Relaxed surfaces of TaTi3Mg4N8 (R-3m)

Miller indices refer to the conventional cell with roughly a = 6.0 Å, c = 14.8 Å. A slab's termination, or an adsorbate's site, needn't be the most stable one. Unless it was free, the lattice is the bulk crystal's, which may come from another functional.

A (01-12) slab (12 Mg, 24 N, 3 Ta and 9 Ti atoms), relaxed in r2SCAN with the first 16 atoms held:
48
Lattice="6.0787 0 0 0 6.0836 0 0 0 25.7565" pbc="T T F"
N 1.589 1.527 11.75
N 4.49 1.527 11.75
Mg 0 0.005 11.798
Ti 3.039 0.005 11.798
Mg 0 3.047 11.798
Ta 3.039 3.047 11.798
N 1.589 4.567 11.846
N 4.49 4.567 11.846
Mg 1.52 1.528 13.948
Mg 4.559 1.528 13.948
N 3.039 3.117 13.899
Ti 1.52 4.57 13.948
Ti 4.559 4.57 13.948
N 3.039 6.008 13.89
N 0 3.132 14.007
N 0 6.023 13.997
N 1.424 4.587 7.429
N 4.655 4.587 7.429
Mg 3.039 0.006 7.48
N 1.423 1.541 7.521
N 4.655 1.541 7.521
Mg 3.039 3.086 7.462
Ta 0 6.027 7.621
Ti 0 3.026 7.658
N 0 0.042 9.573
N 0 2.983 9.57
N 3.039 0.096 9.686
Ti 1.58 1.527 9.658
Ti 4.499 1.527 9.658
N 3.039 2.972 9.677
Mg 1.546 4.567 9.654
Mg 4.533 4.567 9.654
Ti 0 3.079 16.113
Mg 3.039 3.075 16.082
N 1.451 4.571 16.051
N 4.628 4.571 16.051
Ta 0 6.045 16.13
Mg 3.039 6.077 16.088
N 1.47 1.533 16.165
N 4.609 1.533 16.165
Ti 1.585 1.555 18.12
Ti 4.494 1.555 18.12
N 0 0.091 18.174
N 0 2.958 18.176
N 3.039 0.136 18.305
N 3.039 2.943 18.292
Mg 1.554 4.565 18.283
Mg 4.525 4.565 18.283
